Relaxed crystal structures

Ba6Ga5N (R-3c), relaxed in r2SCAN:
{"group": "R-3c", "cell": {"a": 7.903, "c": 41.973}, "sites": [["Ba", "36f", 0.0079, 0.4426, 0.2025], ["Ga", "12c", 0, 0, 0.1983], ["Ga", "18e", 0.8001, 0, 0.25], ["N", "6b", 0, 0, 0]]}

LaMgGa (P-62m), relaxed in r2SCAN:
{"group": "P-62m", "cell": {"a": 7.583, "c": 4.622}, "sites": [["La", "3f", 0.4233, 0, 0], ["Mg", "3g", 0.7593, 0, 0.5], ["Ga", "1a", 0, 0, 0], ["Ga", "2d", "1/3", "2/3", 0.5]]}

Sr6Ga5N (R-3c), relaxed in r2SCAN:
{"group": "R-3c", "cell": {"a": 7.546, "c": 40.279}, "sites": [["Sr", "36f", 0.0124, 0.4452, 0.2027], ["Ga", "12c", 0, 0, 0.1949], ["Ga", "18e", 0.7937, 0, 0.25], ["N", "6b", 0, 0, 0]]}

HfZrAg2Ga2 (P-6m2), relaxed in r2SCAN:
{"group": "P-6m2", "cell": {"a": 4.476, "c": 6.235}, "sites": [["Hf", "1a", 0, 0, 0], ["Zr", "1b", 0, 0, 0.5], ["Ag", "2h", "1/3", "2/3", 0.2529], ["Ga", "2i", "2/3", "1/3", 0.2325]]}

CaSmGa (P63/mmc), relaxed in r2SCAN:
{"group": "P6_3/mmc", "cell": {"a": 5.231, "c": 6.765}, "sites": [["Ca", "2a", 0, 0, 0], ["Sm", "2c", "1/3", "2/3", 0.25], ["Ga", "2d", "1/3", "2/3", 0.75]]}

CaSmGa (Pnma), relaxed in r2SCAN:
{"group": "Pnma", "cell": {"a": 6.876, "b": 5.21, "c": 9.052}, "sites": [["Ca", "4c", 0.0074, 0.25, 0.7211], ["Sm", "4c", 0.2124, 0.25, 0.0832], ["Ga", "4c", 0.7535, 0.25, 0.0856]]}
